Relaxed surfaces of SrZnOSe (P63mc)

Miller indices refer to the conventional cell with roughly a = 4.1 Å, c = 12.0 Å. A slab's termination, or an adsorbate's site, needn't be the most stable one. Unless it was free, the lattice is the bulk crystal's, which may come from another functional.

A (10-10) slab with H added as an adsorbate (1 H, 12 O, 12 Se, 12 Sr and 12 Zn atoms), relaxed in r2SCAN with the first 36 atoms held:
49
Lattice="8.0387 0 0 0 11.8123 0 0 0 25.8425" pbc="T T F"
O 0 0.73 6.864
O 4.019 0.73 6.864
Zn 0 2.514 7.098
Zn 4.019 2.514 7.098
Se 2.01 3.816 7.554
Se 6.029 3.816 7.554
Sr 2.01 11.551 7.569
Sr 6.029 11.551 7.569
Se 0 9.219 8.728
Se 4.019 9.219 8.728
Sr 0 6.002 8.997
Sr 4.019 6.002 8.997
O 2.01 0.721 9.803
O 6.029 0.721 9.803
Zn 2.01 2.609 9.836
Zn 6.029 2.609 9.836
Zn 2.01 8.503 10.005
Zn 6.029 8.503 10.005
O 2.01 6.589 10.115
O 6.029 6.589 10.115
Sr 0 11.77 10.911
Sr 4.019 11.77 10.911
Se 0 3.533 11.021
Se 4.019 3.533 11.021
Se 2.01 9.439 12.322
Se 6.029 9.439 12.322
Sr 2.01 5.864 12.432
Sr 6.029 5.864 12.432
O 0 0.683 13.228
O 4.019 0.683 13.228
Zn 0 2.596 13.337
Zn 4.019 2.596 13.337
O 0 6.627 13.539
O 4.019 6.627 13.539
Zn 0 8.515 13.507
Zn 4.019 8.515 13.507
Sr 2.009 0.06 14.354
Sr 6.029 0.067 14.357
Se 6.029 3.339 14.621
Se 2.01 3.352 14.63
Sr 4.073 5.642 15.729
Sr 7.987 5.643 15.73
Zn 2.008 8.397 15.727
Se 4.095 9.705 15.844
Se 7.961 9.705 15.844
Zn 6.027 8.399 16.385
O 6.029 6.582 16.533
O 2.011 6.657 16.788
H 2.012 6.904 17.72

A (10-10) slab with H added as an adsorbate (1 H, 12 O, 12 Se, 12 Sr and 12 Zn atoms, net moment 1 μB), relaxed in r2SCAN with the first 36 atoms held:
49
Lattice="8.0387 0 0 0 11.8123 0 0 0 25.8425" pbc="T T F"
O 0 0.73 6.864
O 4.019 0.73 6.864
Zn 0 2.514 7.098
Zn 4.019 2.514 7.098
Se 2.01 3.816 7.554
Se 6.029 3.816 7.554
Sr 2.01 11.551 7.569
Sr 6.029 11.551 7.569
Se 0 9.219 8.728
Se 4.019 9.219 8.728
Sr 0 6.002 8.997
Sr 4.019 6.002 8.997
O 2.01 0.721 9.803
O 6.029 0.721 9.803
Zn 2.01 2.609 9.836
Zn 6.029 2.609 9.836
Zn 2.01 8.503 10.005
Zn 6.029 8.503 10.005
O 2.01 6.589 10.115
O 6.029 6.589 10.115
Sr 0 11.77 10.911
Sr 4.019 11.77 10.911
Se 0 3.533 11.021
Se 4.019 3.533 11.021
Se 2.01 9.439 12.322
Se 6.029 9.439 12.322
Sr 2.01 5.864 12.432
Sr 6.029 5.864 12.432
O 0 0.683 13.228
O 4.019 0.683 13.228
Zn 0 2.596 13.337
Zn 4.019 2.596 13.337
O 0 6.627 13.539
O 4.019 6.627 13.539
Zn 0 8.515 13.507
Zn 4.019 8.515 13.507
Sr 2.01 0.09 14.355
Sr 6.029 0.11 14.367
Se 2.01 3.334 14.614
Se 6.029 3.333 14.611
Se 4.025 9.699 15.738
Se 8.033 9.699 15.738
Sr -0.001 5.697 15.771
Sr 4.02 5.696 15.771
Zn 6.03 8.445 16.222
O 2.01 6.727 16.504
O 6.029 6.66 16.491
Zn 2.01 8.504 16.801
H 2.01 9.484 18.018

A (10-10) slab (12 O, 12 Se, 12 Sr and 12 Zn atoms), relaxed in r2SCAN with the first 36 atoms held:
48
Lattice="8.0387 0 0 0 11.8123 0 0 0 25.8425" pbc="T T F"
O 0 0.73 6.864
O 4.019 0.73 6.864
Zn 0 2.514 7.098
Zn 4.019 2.514 7.098
Se 2.01 3.816 7.554
Se 6.029 3.816 7.554
Sr 2.01 11.551 7.569
Sr 6.029 11.551 7.569
Se 0 9.219 8.728
Se 4.019 9.219 8.728
Sr 0 6.002 8.997
Sr 4.019 6.002 8.997
O 2.01 0.721 9.803
O 6.029 0.721 9.803
Zn 2.01 2.609 9.836
Zn 6.029 2.609 9.836
Zn 2.01 8.503 10.005
Zn 6.029 8.503 10.005
O 2.01 6.589 10.115
O 6.029 6.589 10.115
Sr 0 11.77 10.911
Sr 4.019 11.77 10.911
Se 0 3.533 11.021
Se 4.019 3.533 11.021
Se 2.01 9.439 12.322
Se 6.029 9.439 12.322
Sr 2.01 5.864 12.432
Sr 6.029 5.864 12.432
O 0 0.683 13.228
O 4.019 0.683 13.228
Zn 0 2.596 13.337
Zn 4.019 2.596 13.337
O 0 6.627 13.539
O 4.019 6.627 13.539
Zn 0 8.515 13.507
Zn 4.019 8.515 13.507
Sr 2.01 0.096 14.347
Sr 6.029 0.096 14.348
Se 2.01 3.314 14.613
Se 6.029 3.314 14.612
Sr 0.002 5.642 15.772
Sr 4.018 5.642 15.772
Se -0.001 9.721 15.789
Se 4.019 9.721 15.789
Zn 6.028 8.414 16.239
Zn 2.009 8.419 16.253
O 2.01 6.635 16.48
O 6.029 6.632 16.476

A (10-10) slab (12 O, 12 Se, 12 Sr and 12 Zn atoms), relaxed in HSE06+D4 with the first 36 atoms held:
48
Lattice="8.0387 0 0 0 11.8123 0 0 0 25.8425" pbc="T T F"
O 0 0.73 6.864
O 4.019 0.73 6.864
Zn 0 2.514 7.098
Zn 4.019 2.514 7.098
Se 2.01 3.816 7.554
Se 6.029 3.816 7.554
Sr 2.01 11.551 7.569
Sr 6.029 11.551 7.569
Se 0 9.219 8.728
Se 4.019 9.219 8.728
Sr 0 6.002 8.997
Sr 4.019 6.002 8.997
O 2.01 0.721 9.803
O 6.029 0.721 9.803
Zn 2.01 2.609 9.836
Zn 6.029 2.609 9.836
Zn 2.01 8.503 10.005
Zn 6.029 8.503 10.005
O 2.01 6.589 10.115
O 6.029 6.589 10.115
Sr 0 11.77 10.911
Sr 4.019 11.77 10.911
Se 0 3.533 11.021
Se 4.019 3.533 11.021
Se 2.01 9.439 12.322
Se 6.029 9.439 12.322
Sr 2.01 5.864 12.432
Sr 6.029 5.864 12.432
O 0 0.683 13.228
O 4.019 0.683 13.228
Zn 0 2.596 13.337
Zn 4.019 2.596 13.337
O 0 6.627 13.539
O 4.019 6.627 13.539
Zn 0 8.515 13.507
Zn 4.019 8.515 13.507
Sr 2.01 0.103 14.319
Sr 6.029 0.103 14.319
Se 2.01 3.322 14.604
Se 6.029 3.322 14.604
Sr 0 5.656 15.752
Sr 4.019 5.656 15.752
Se 0 9.739 15.765
Se 4.019 9.739 15.765
Zn 2.01 8.424 16.221
Zn 6.029 8.424 16.221
O 2.01 6.638 16.442
O 6.029 6.638 16.442

A (10-10) slab with H added as an adsorbate (1 H, 12 O, 12 Se, 12 Sr and 12 Zn atoms, net moment 1 μB), relaxed in HSE06+D4 with the first 36 atoms held:
49
Lattice="8.0387 0 0 0 11.8123 0 0 0 25.8425" pbc="T T F"
O 0 0.73 6.864
O 4.019 0.73 6.864
Zn 0 2.514 7.098
Zn 4.019 2.514 7.098
Se 2.01 3.816 7.554
Se 6.029 3.816 7.554
Sr 2.01 11.551 7.569
Sr 6.029 11.551 7.569
Se 0 9.219 8.728
Se 4.019 9.219 8.728
Sr 0 6.002 8.997
Sr 4.019 6.002 8.997
O 2.01 0.721 9.803
O 6.029 0.721 9.803
Zn 2.01 2.609 9.836
Zn 6.029 2.609 9.836
Zn 2.01 8.503 10.005
Zn 6.029 8.503 10.005
O 2.01 6.589 10.115
O 6.029 6.589 10.115
Sr 0 11.77 10.911
Sr 4.019 11.77 10.911
Se 0 3.533 11.021
Se 4.019 3.533 11.021
Se 2.01 9.439 12.322
Se 6.029 9.439 12.322
Sr 2.01 5.864 12.432
Sr 6.029 5.864 12.432
O 0 0.683 13.228
O 4.019 0.683 13.228
Zn 0 2.596 13.337
Zn 4.019 2.596 13.337
O 0 6.627 13.539
O 4.019 6.627 13.539
Zn 0 8.515 13.507
Zn 4.019 8.515 13.507
Sr 2.01 0.068 14.326
Sr 6.029 0.065 14.332
Se 6.029 3.349 14.612
Se 2.009 3.361 14.613
Sr 4.057 5.666 15.718
Sr 8.001 5.67 15.719
Zn 2.009 8.273 15.742
Se 4.046 9.756 15.806
Se 8.011 9.755 15.805
Zn 6.028 8.444 16.219
O 6.028 6.633 16.428
O 2.011 6.589 16.933
H 2.015 6.806 17.87
